Relaxed structures: Cmcm Hf3AlN(001) on P63mc GaN(0001)B

4 cells of Hf3AlN(001) on 8 of GaN(0001)B, with [100] along [11-20]; the film is strained by −2.7% and −3.4% in the plane and +2.5% along its normal. The learned potential PET-MAD placed the film on the substrate, for up to three pairs of terminations. DFT then relaxed up to 6 Å on each side of the interface, with the rest of the substrate held and the rest of the film rigid, and the same atoms of each slab alone.

The interface (12 Al, 72 Ga, 36 Hf and 84 N atoms), relaxed in r2SCAN+rVV10:
204
Lattice="6.3647 0 0 0 11.0241 0 0 0 50.4" pbc="T T F"
N 3.184 5.51 7.158
N 0.001 11.022 7.158
Ga 1.424 0.818 8.258
Ga 4.944 0.817 8.259
Ga 3.183 3.868 8.256
Ga 1.762 6.329 8.259
Ga 4.607 6.33 8.258
Ga 0 9.38 8.256
N 3.182 1.832 8.685
N -0.001 7.344 8.685
Ga 6.364 3.672 8.856
Ga 3.182 9.184 8.856
N 0 1.86 9.138
N 1.569 4.577 9.136
N 4.795 4.577 9.137
N 3.183 7.372 9.138
N 1.612 10.089 9.137
N 4.751 10.089 9.136
Ga 3.182 1.835 10.83
Ga 0 7.347 10.83
Ga 0 1.818 11.064
Ga 1.606 4.6 11.063
Ga 4.758 4.6 11.064
Ga 3.183 7.33 11.064
Ga 1.576 10.112 11.064
Ga 4.789 10.112 11.063
N 1.62 0.933 11.625
N 4.744 0.933 11.625
N 3.182 3.638 11.625
N 1.561 6.446 11.625
N 4.802 6.445 11.625
N 6.364 9.15 11.625
N 0 3.672 11.666
N 3.182 9.184 11.666
Ga 1.591 0.919 13.589
Ga 4.774 0.919 13.589
Ga 0 3.675 13.589
Ga 3.182 3.675 13.589
Ga 1.591 6.431 13.589
Ga 4.774 6.431 13.589
Ga 0 9.187 13.589
Ga 3.182 9.187 13.589
N 0 1.837 14.228
N 3.182 1.837 14.228
N 1.591 4.593 14.228
N 4.774 4.593 14.228
N 0 7.349 14.228
N 3.182 7.349 14.228
N 1.591 10.105 14.228
N 4.774 10.105 14.228
Ga 0 1.837 16.18
Ga 3.182 1.837 16.18
Ga 1.591 4.593 16.18
Ga 4.774 4.593 16.18
Ga 0 7.349 16.18
Ga 3.182 7.349 16.18
Ga 1.591 10.105 16.18
Ga 4.774 10.105 16.18
N 1.591 0.919 16.819
N 4.774 0.919 16.819
N 0 3.675 16.819
N 3.182 3.675 16.819
N 1.591 6.431 16.819
N 4.774 6.431 16.819
N 0 9.187 16.819
N 3.182 9.187 16.819
Ga 1.591 0.919 18.771
Ga 4.774 0.919 18.771
Ga 0 3.675 18.771
Ga 3.182 3.675 18.771
Ga 1.591 6.431 18.771
Ga 4.774 6.431 18.771
Ga 0 9.187 18.771
Ga 3.182 9.187 18.771
N 0 1.837 19.41
N 3.182 1.837 19.41
N 1.591 4.593 19.41
N 4.774 4.593 19.41
N 0 7.349 19.41
N 3.182 7.349 19.41
N 1.591 10.105 19.41
N 4.774 10.105 19.41
Ga 0 1.837 21.363
Ga 3.182 1.837 21.363
Ga 1.591 4.593 21.363
Ga 4.774 4.593 21.363
Ga 0 7.349 21.363
Ga 3.182 7.349 21.363
Ga 1.591 10.105 21.363
Ga 4.774 10.105 21.363
N 1.591 0.919 22.002
N 4.774 0.919 22.002
N 0 3.675 22.002
N 3.182 3.675 22.002
N 1.591 6.431 22.002
N 4.774 6.431 22.002
N 0 9.187 22.002
N 3.182 9.187 22.002
Ga 1.591 0.919 23.954
Ga 4.774 0.919 23.954
Ga 0 3.675 23.954
Ga 3.182 3.675 23.954
Ga 1.591 6.431 23.954
Ga 4.774 6.431 23.954
Ga 0 9.187 23.954
Ga 3.182 9.187 23.954
N 0 1.837 24.593
N 3.182 1.837 24.593
N 1.591 4.593 24.593
N 4.774 4.593 24.593
N 0 7.349 24.593
N 3.182 7.349 24.593
N 1.591 10.105 24.593
N 4.774 10.105 24.593
Ga 3.302 1.819 26.513
Ga 1.596 4.591 26.539
Ga 3.064 7.331 26.513
Ga 4.77 10.104 26.539
Ga 0.127 1.88 26.553
Ga 4.842 4.57 26.564
Ga 6.239 7.392 26.553
Ga 1.524 10.082 26.564
N 4.917 0.921 27.136
N 3.236 3.661 27.1
N 1.449 6.433 27.136
N 3.131 9.174 27.099
N 1.724 0.892 27.169
N 4.643 6.404 27.169
N 0.063 3.686 27.31
N 6.302 9.198 27.309
Ga 5.31 1.017 29.044
Ga 3.12 3.589 29.016
Ga 1.057 6.528 29.044
Ga 3.247 9.1 29.015
Ga 2.046 0.933 29.07
Ga 4.322 6.445 29.07
Ga 0.686 3.819 29.357
Ga 5.681 9.331 29.358
N 3.693 1.788 29.707
N 2.674 7.3 29.707
N 0.538 1.832 29.805
N 5.83 7.344 29.806
N 4.239 4.694 30.081
N 2.129 10.206 30.082
Hf 2.424 5.37 31.258
Hf 3.944 10.882 31.258
Hf 5.674 5.414 31.421
Hf 0.694 10.926 31.421
Hf 3.941 2.74 31.678
Hf 2.427 8.252 31.678
Hf 0.746 2.694 31.946
Hf 5.622 8.206 31.946
N 2.372 1.289 32.041
N 5.436 1.273 32.002
N 0.932 6.785 32.002
N 3.996 6.801 32.041
Al 2.457 4.012 33.925
Al 3.911 9.525 33.925
Al 5.5 4.001 33.953
Al 0.869 9.513 33.953
Hf 2.379 0.848 34.066
Hf 5.543 0.811 34.083
Hf 0.825 6.323 34.083
Hf 3.989 6.36 34.066
Hf 0.791 2.745 35.913
Hf 5.577 8.257 35.913
Hf 3.98 2.736 35.98
Hf 2.388 8.248 35.98
N 2.388 1.297 36.31
N 5.571 1.297 36.31
N 0.797 6.809 36.31
N 3.98 6.809 36.31
Hf 2.389 5.362 36.64
Hf 5.571 5.362 36.64
Hf 0.797 10.875 36.64
Hf 3.98 10.875 36.64
Hf 2.388 1.701 38.572
Hf 5.571 1.701 38.572
Al 0.8 4.029 38.561
Al 3.982 4.029 38.561
Hf 0.797 7.214 38.572
Hf 3.979 7.214 38.572
Al 2.391 9.541 38.561
Al 5.574 9.541 38.561
Hf 2.388 5.344 40.495
Hf 5.571 5.344 40.495
Hf 0.797 10.856 40.495
Hf 3.98 10.856 40.495
N 2.386 1.284 40.795
N 5.569 1.284 40.795
N 0.795 6.796 40.795
N 3.978 6.796 40.795
Hf 0.793 2.737 41.172
Hf 3.976 2.737 41.172
Hf 2.385 8.249 41.172
Hf 5.567 8.249 41.172
Hf 2.386 0.811 42.967
Hf 5.569 0.811 42.967
Hf 0.795 6.323 42.967
Hf 3.978 6.323 42.967
Al 2.387 3.948 43.247
Al 5.569 3.948 43.247
Al 0.796 9.46 43.247
Al 3.978 9.46 43.247

The strained slab of Cmcm Hf3AlN(001) alone (12 Al, 36 Hf and 12 N atoms), relaxed in r2SCAN+rVV10:
60
Lattice="6.3647 0 0 0 11.0241 0 0 0 25.6" pbc="T T F"
Hf 2.393 5.339 6.924
Hf 5.575 5.339 6.924
Hf 0.801 10.851 6.924
Hf 3.984 10.851 6.924
N 2.392 1.25 7.104
N 5.575 1.25 7.103
N 0.801 6.762 7.103
N 3.984 6.762 7.104
Hf 0.801 2.713 7.575
Hf 3.984 2.713 7.575
Hf 2.392 8.225 7.575
Hf 5.575 8.225 7.575
Hf 2.392 0.882 9.472
Hf 5.575 0.882 9.472
Al 2.392 4.074 9.461
Al 5.575 4.074 9.461
Hf 0.801 6.394 9.472
Hf 3.984 6.394 9.472
Al 0.801 9.586 9.461
Al 3.984 9.586 9.461
Hf 0.801 2.775 11.395
Hf 3.984 2.775 11.395
Hf 2.392 8.287 11.395
Hf 5.575 8.287 11.395
N 2.392 1.33 11.726
N 5.575 1.33 11.726
N 0.801 6.843 11.726
N 3.984 6.843 11.726
Hf 2.393 5.396 12.055
Hf 5.575 5.396 12.055
Hf 0.801 10.908 12.055
Hf 3.984 10.908 12.055
Hf 2.392 1.735 13.987
Hf 5.575 1.735 13.987
Al 0.804 4.063 13.976
Al 3.986 4.063 13.976
Hf 0.801 7.247 13.987
Hf 3.983 7.247 13.987
Al 2.395 9.575 13.976
Al 5.577 9.575 13.976
Hf 2.392 5.377 15.91
Hf 5.575 5.377 15.91
Hf 0.801 10.889 15.91
Hf 3.984 10.889 15.91
N 2.39 1.317 16.21
N 5.573 1.317 16.21
N 0.799 6.829 16.21
N 3.981 6.829 16.21
Hf 0.797 2.77 16.588
Hf 3.98 2.77 16.588
Hf 2.389 8.282 16.588
Hf 5.571 8.282 16.588
Hf 2.39 0.845 18.383
Hf 5.573 0.845 18.383
Hf 0.799 6.356 18.383
Hf 3.981 6.356 18.383
Al 2.391 3.982 18.663
Al 5.573 3.982 18.663
Al 0.8 9.494 18.663
Al 3.982 9.494 18.663

The interface (12 Al, 72 Ga, 36 Hf and 84 N atoms), relaxed in r2SCAN+rVV10:
204
Lattice="6.3647 0 0 0 11.0241 0 0 0 50.4" pbc="T T F"
N 3.184 5.51 7.178
N 0.001 11.022 7.178
Ga 1.424 0.818 8.279
Ga 4.944 0.817 8.279
Ga 3.183 3.868 8.276
Ga 1.762 6.329 8.279
Ga 4.607 6.33 8.279
Ga 0 9.38 8.276
N 3.182 1.832 8.705
N -0.001 7.344 8.705
Ga 6.364 3.672 8.877
Ga 3.182 9.184 8.877
N 0 1.86 9.158
N 1.569 4.577 9.157
N 4.795 4.577 9.157
N 3.183 7.372 9.158
N 1.612 10.089 9.157
N 4.751 10.089 9.157
Ga 3.182 1.835 10.851
Ga 0 7.347 10.851
Ga 0 1.818 11.084
Ga 1.606 4.6 11.084
Ga 4.758 4.6 11.084
Ga 3.183 7.33 11.084
Ga 1.576 10.112 11.084
Ga 4.789 10.112 11.084
N 1.62 0.933 11.646
N 4.744 0.933 11.645
N 3.182 3.638 11.645
N 1.561 6.446 11.645
N 4.802 6.445 11.646
N 6.364 9.15 11.645
N 0 3.672 11.686
N 3.182 9.184 11.686
Ga 1.591 0.919 13.609
Ga 4.774 0.919 13.609
Ga 0 3.675 13.609
Ga 3.182 3.675 13.609
Ga 1.591 6.431 13.609
Ga 4.774 6.431 13.609
Ga 0 9.187 13.609
Ga 3.182 9.187 13.609
N 0 1.837 14.248
N 3.182 1.837 14.248
N 1.591 4.593 14.248
N 4.774 4.593 14.248
N 0 7.349 14.248
N 3.182 7.349 14.248
N 1.591 10.105 14.248
N 4.774 10.105 14.248
Ga 0 1.837 16.2
Ga 3.182 1.837 16.2
Ga 1.591 4.593 16.2
Ga 4.774 4.593 16.2
Ga 0 7.349 16.2
Ga 3.182 7.349 16.2
Ga 1.591 10.105 16.2
Ga 4.774 10.105 16.2
N 1.591 0.919 16.84
N 4.774 0.919 16.84
N 0 3.675 16.84
N 3.182 3.675 16.84
N 1.591 6.431 16.84
N 4.774 6.431 16.84
N 0 9.187 16.84
N 3.182 9.187 16.84
Ga 1.591 0.919 18.792
Ga 4.774 0.919 18.792
Ga 0 3.675 18.792
Ga 3.182 3.675 18.792
Ga 1.591 6.431 18.792
Ga 4.774 6.431 18.792
Ga 0 9.187 18.792
Ga 3.182 9.187 18.792
N 0 1.837 19.431
N 3.182 1.837 19.431
N 1.591 4.593 19.431
N 4.774 4.593 19.431
N 0 7.349 19.431
N 3.182 7.349 19.431
N 1.591 10.105 19.431
N 4.774 10.105 19.431
Ga 0 1.837 21.383
Ga 3.182 1.837 21.383
Ga 1.591 4.593 21.383
Ga 4.774 4.593 21.383
Ga 0 7.349 21.383
Ga 3.182 7.349 21.383
Ga 1.591 10.105 21.383
Ga 4.774 10.105 21.383
N 1.591 0.919 22.022
N 4.774 0.919 22.022
N 0 3.675 22.022
N 3.182 3.675 22.022
N 1.591 6.431 22.022
N 4.774 6.431 22.022
N 0 9.187 22.022
N 3.182 9.187 22.022
Ga 1.591 0.919 23.975
Ga 4.774 0.919 23.975
Ga 0 3.675 23.975
Ga 3.182 3.675 23.975
Ga 1.591 6.431 23.975
Ga 4.774 6.431 23.975
Ga 0 9.187 23.975
Ga 3.182 9.187 23.975
N 0 1.837 24.614
N 3.182 1.837 24.614
N 1.591 4.593 24.614
N 4.774 4.593 24.614
N 0 7.349 24.614
N 3.182 7.349 24.614
N 1.591 10.105 24.614
N 4.774 10.105 24.614
Ga 1.582 4.607 26.534
Ga 3.191 1.847 26.555
Ga 6.357 1.86 26.568
Ga 4.771 4.6 26.555
Ga 3.193 7.349 26.573
Ga 6.364 7.35 26.577
Ga 1.595 10.101 26.57
Ga 4.781 10.114 26.552
N 1.592 0.935 27.156
N 4.776 0.927 27.216
N 3.171 3.685 27.167
N 6.361 3.698 27.213
N 1.597 6.433 27.16
N 4.778 6.416 27.215
N 3.205 9.194 27.209
N 6.355 9.195 27.222
Ga 1.595 0.936 29.067
Ga 3.063 3.762 29.104
Ga 1.618 6.261 29.118
Ga 4.77 0.804 29.167
Ga 0.077 3.781 29.179
Ga 4.791 6.39 29.168
Ga 3.245 9.233 29.171
Ga 6.343 9.23 29.187
N 0.054 7.284 29.707
N 3.171 7.302 29.714
N 1.618 10.144 29.687
N 0.07 1.941 29.815
N 3.141 1.944 29.821
N 4.689 4.557 29.945
Al 4.861 10.227 31.429
Hf 4.899 2.233 31.546
Hf 1.707 2.355 31.568
Al 3.509 4.777 31.622
Al 1.699 10.241 31.585
Al 0.125 4.758 31.719
Hf 0.077 7.792 31.724
Hf 3.327 7.806 31.728
Hf 0.124 0.452 33.558
Hf 3.296 0.451 33.556
Hf 1.738 5.989 33.611
Hf 4.912 6.01 33.701
N 4.896 1.908 33.833
N 1.714 1.924 33.852
N 0.146 7.433 34.008
N 3.304 7.441 34.009
Hf 3.315 3.356 34.135
Hf 0.117 3.351 34.169
Hf 1.717 8.896 34.212
Hf 4.903 8.882 34.279
Hf 1.72 1.541 36.159
Hf 4.899 1.53 36.155
Al 1.725 4.663 36.155
Al 4.897 4.651 36.174
Hf 0.132 7.011 36.223
Hf 3.311 7.016 36.222
Al 0.133 10.229 36.182
Al 3.305 10.228 36.181
Hf 0.129 3.387 38.124
Hf 3.311 3.387 38.124
Hf 1.72 8.899 38.124
Hf 4.902 8.899 38.124
N 1.72 1.94 38.455
N 4.902 1.94 38.455
N 0.129 7.452 38.455
N 3.311 7.452 38.455
Hf 0.128 0.486 38.765
Hf 3.311 0.486 38.765
Hf 1.72 5.998 38.765
Hf 4.902 5.998 38.765
Hf 1.722 2.347 40.71
Hf 4.904 2.347 40.71
Al 0.135 4.704 40.718
Al 3.317 4.704 40.718
Hf 0.13 7.859 40.71
Hf 3.313 7.859 40.71
Al 1.726 10.216 40.718
Al 4.908 10.216 40.718
Hf 0.129 0.522 42.649
Hf 3.311 0.522 42.649
Hf 1.72 6.034 42.649
Hf 4.902 6.034 42.649
N 1.72 1.997 43.097
N 4.903 1.997 43.097
N 0.129 7.509 43.097
N 3.312 7.509 43.097
Hf 0.131 3.411 43.241
Hf 3.314 3.411 43.241
Hf 1.722 8.923 43.241
Hf 4.905 8.923 43.241

The strained slab of Cmcm Hf3AlN(001) alone (12 Al, 36 Hf and 12 N atoms), relaxed in r2SCAN+rVV10:
60
Lattice="6.3647 0 0 0 11.0241 0 0 0 25.6" pbc="T T F"
Al 0.127 4.739 6.966
Al 3.311 4.739 6.966
Al 1.719 10.251 6.966
Al 4.901 10.251 6.966
Hf 1.719 2.387 7.206
Hf 4.901 2.386 7.205
Hf 0.128 7.898 7.206
Hf 3.31 7.898 7.206
Hf 0.128 0.487 9.01
Hf 3.31 0.487 9.009
Hf 1.719 5.999 9.009
Hf 4.901 5.999 9.01
N 1.719 1.956 9.373
N 4.901 1.956 9.373
N 0.128 7.469 9.373
N 3.31 7.469 9.373
Hf 0.128 3.401 9.697
Hf 3.31 3.401 9.697
Hf 1.719 8.913 9.697
Hf 4.901 8.914 9.697
Hf 1.719 1.535 11.614
Hf 4.902 1.535 11.614
Al 1.719 4.727 11.618
Al 4.901 4.727 11.618
Hf 0.128 7.047 11.614
Hf 3.31 7.047 11.614
Al 0.128 10.239 11.618
Al 3.31 10.239 11.618
Hf 0.128 3.402 13.553
Hf 3.31 3.402 13.553
Hf 1.719 8.914 13.553
Hf 4.901 8.914 13.553
N 1.719 1.956 13.884
N 4.901 1.956 13.884
N 0.128 7.468 13.884
N 3.31 7.468 13.884
Hf 0.127 0.502 14.194
Hf 3.31 0.502 14.194
Hf 1.719 6.014 14.194
Hf 4.901 6.014 14.194
Hf 1.721 2.363 16.139
Hf 4.903 2.363 16.139
Al 0.134 4.72 16.147
Al 3.316 4.72 16.147
Hf 0.129 7.875 16.139
Hf 3.312 7.875 16.139
Al 1.725 10.232 16.147
Al 4.907 10.232 16.147
Hf 0.128 0.538 18.078
Hf 3.31 0.538 18.078
Hf 1.719 6.05 18.078
Hf 4.901 6.05 18.078
N 1.719 2.013 18.526
N 4.902 2.013 18.526
N 0.128 7.525 18.526
N 3.311 7.525 18.526
Hf 0.13 3.426 18.67
Hf 3.312 3.426 18.67
Hf 1.721 8.938 18.67
Hf 4.904 8.938 18.67

The interface (12 Al, 72 Ga, 36 Hf and 84 N atoms), relaxed in r2SCAN+rVV10:
204
Lattice="6.3647 0 0 0 11.0241 0 0 0 50.4" pbc="T T F"
Ga 3.228 1.865 7.684
Ga 6.317 1.863 7.687
Ga 4.772 4.534 7.686
Ga 0.046 7.377 7.684
Ga 3.134 7.375 7.687
Ga 1.59 10.046 7.686
N 1.591 0.916 7.962
N 4.772 0.914 7.982
N 0.006 3.676 7.98
N 3.172 3.68 7.979
N 1.59 6.426 7.982
N 4.773 6.428 7.962
N 3.188 9.188 7.98
N 6.354 9.192 7.979
Ga 4.773 0.88 9.912
Ga 0.033 3.692 9.912
Ga 3.151 3.691 9.912
Ga 1.591 6.392 9.912
Ga 3.215 9.204 9.912
Ga 6.333 9.203 9.912
Ga 1.591 0.917 10.035
Ga 4.773 6.429 10.035
N 3.186 1.838 10.581
N 6.36 1.838 10.581
N 1.591 4.591 10.605
N 4.773 4.587 10.581
N 0.004 7.35 10.581
N 3.178 7.35 10.581
N 1.591 10.099 10.581
N 4.773 10.103 10.605
Ga 0 1.837 12.535
Ga 3.182 1.837 12.535
Ga 1.591 4.593 12.535
Ga 4.774 4.593 12.535
Ga 0 7.349 12.535
Ga 3.182 7.349 12.535
Ga 1.591 10.105 12.535
Ga 4.774 10.105 12.535
N 1.591 0.919 13.174
N 4.774 0.919 13.174
N 0 3.675 13.174
N 3.182 3.675 13.174
N 1.591 6.431 13.174
N 4.774 6.431 13.174
N 0 9.187 13.174
N 3.182 9.187 13.174
Ga 1.591 0.919 15.126
Ga 4.774 0.919 15.126
Ga 0 3.675 15.126
Ga 3.182 3.675 15.126
Ga 1.591 6.431 15.126
Ga 4.774 6.431 15.126
Ga 0 9.187 15.126
Ga 3.182 9.187 15.126
N 0 1.837 15.765
N 3.182 1.837 15.765
N 1.591 4.593 15.765
N 4.774 4.593 15.765
N 0 7.349 15.765
N 3.182 7.349 15.765
N 1.591 10.105 15.765
N 4.774 10.105 15.765
Ga 0 1.837 17.718
Ga 3.182 1.837 17.718
Ga 1.591 4.593 17.718
Ga 4.774 4.593 17.718
Ga 0 7.349 17.718
Ga 3.182 7.349 17.718
Ga 1.591 10.105 17.718
Ga 4.774 10.105 17.718
N 1.591 0.919 18.357
N 4.774 0.919 18.357
N 0 3.675 18.357
N 3.182 3.675 18.357
N 1.591 6.431 18.357
N 4.774 6.431 18.357
N 0 9.187 18.357
N 3.182 9.187 18.357
Ga 1.591 0.919 20.309
Ga 4.774 0.919 20.309
Ga 0 3.675 20.309
Ga 3.182 3.675 20.309
Ga 1.591 6.431 20.309
Ga 4.774 6.431 20.309
Ga 0 9.187 20.309
Ga 3.182 9.187 20.309
N 0 1.837 20.948
N 3.182 1.837 20.948
N 1.591 4.593 20.948
N 4.774 4.593 20.948
N 0 7.349 20.948
N 3.182 7.349 20.948
N 1.591 10.105 20.948
N 4.774 10.105 20.948
Ga 0 1.837 22.9
Ga 3.182 1.837 22.9
Ga 1.591 4.593 22.9
Ga 4.774 4.593 22.9
Ga 0 7.349 22.9
Ga 3.182 7.349 22.9
Ga 1.591 10.105 22.9
Ga 4.774 10.105 22.9
N 1.591 0.919 23.539
N 4.774 0.919 23.539
N 0 3.675 23.539
N 3.182 3.675 23.539
N 1.591 6.431 23.539
N 4.774 6.431 23.539
N 0 9.187 23.539
N 3.182 9.187 23.539
Ga 1.565 0.929 25.465
Ga 4.773 0.909 25.484
Ga 3.176 3.676 25.498
Ga 6.338 3.684 25.49
Ga 1.618 6.441 25.465
Ga 4.774 6.421 25.484
Ga 0.006 9.188 25.499
Ga 3.209 9.196 25.49
N 3.166 1.812 26.093
N 1.571 4.612 26.083
N 0.017 7.324 26.094
N 1.612 10.124 26.083
N 6.347 1.845 26.157
N 4.757 4.604 26.161
N 3.2 7.357 26.158
N 4.79 10.116 26.162
Ga 3.109 1.787 28.015
Ga 1.547 4.641 28.009
Ga 0.073 7.298 28.015
Ga 1.635 10.153 28.009
Ga 6.297 1.887 28.118
Ga 4.737 4.617 28.144
Ga 3.25 7.399 28.118
Ga 4.81 10.129 28.144
N 3.105 3.632 28.522
N 0.078 9.144 28.522
N 6.348 3.724 28.726
N 3.199 9.236 28.727
N 1.503 0.921 28.825
N 4.705 0.968 28.825
N 1.68 6.433 28.825
N 4.842 6.48 28.825
Ga 2.505 3.347 30.336
Ga 0.677 8.86 30.335
Al 0.188 3.932 30.675
Al 2.993 9.445 30.677
Hf 4.199 1.161 30.922
Hf 5.349 6.672 30.923
Hf 0.998 0.753 30.969
Hf 2.184 6.264 30.969
Al 4.259 4.333 31.529
Al 5.288 9.845 31.529
Hf 2.403 2.824 32.957
Hf 0.78 8.336 32.956
Hf 5.661 2.751 33.165
Hf 3.887 8.262 33.165
N 0.873 1.333 33.354
N 4.029 1.392 33.367
N 2.311 6.845 33.355
N 5.52 6.904 33.368
Hf 0.715 5.439 33.7
Hf 2.469 10.951 33.698
Hf 3.926 5.461 33.875
Hf 5.623 10.973 33.875
Hf 0.832 1.735 35.69
Hf 3.978 1.782 35.691
Al 2.336 4.07 35.658
Al 5.588 4.084 35.691
Hf 2.352 7.247 35.69
Hf 5.57 7.294 35.691
Al 0.849 9.583 35.658
Al 3.96 9.596 35.691
Hf 0.796 5.377 37.618
Hf 3.979 5.377 37.618
Hf 2.388 10.889 37.618
Hf 5.57 10.889 37.618
N 0.796 1.312 37.949
N 3.979 1.312 37.949
N 2.388 6.824 37.949
N 5.57 6.824 37.949
Hf 2.387 2.766 38.259
Hf 5.569 2.766 38.259
Hf 0.796 8.278 38.259
Hf 3.978 8.278 38.259
Hf 0.798 0.905 40.204
Hf 3.98 0.905 40.204
Al 0.802 4.06 40.212
Al 3.985 4.06 40.212
Hf 2.389 6.417 40.204
Hf 5.572 6.417 40.204
Al 2.394 9.572 40.212
Al 5.576 9.572 40.212
Hf 2.387 2.73 42.143
Hf 5.57 2.73 42.143
Hf 0.796 8.242 42.143
Hf 3.979 8.242 42.143
N 0.797 1.255 42.591
N 3.979 1.255 42.591
N 2.388 6.767 42.591
N 5.57 6.767 42.591
Hf 0.799 5.353 42.735
Hf 3.981 5.353 42.735
Hf 2.39 10.865 42.735
Hf 5.572 10.865 42.735
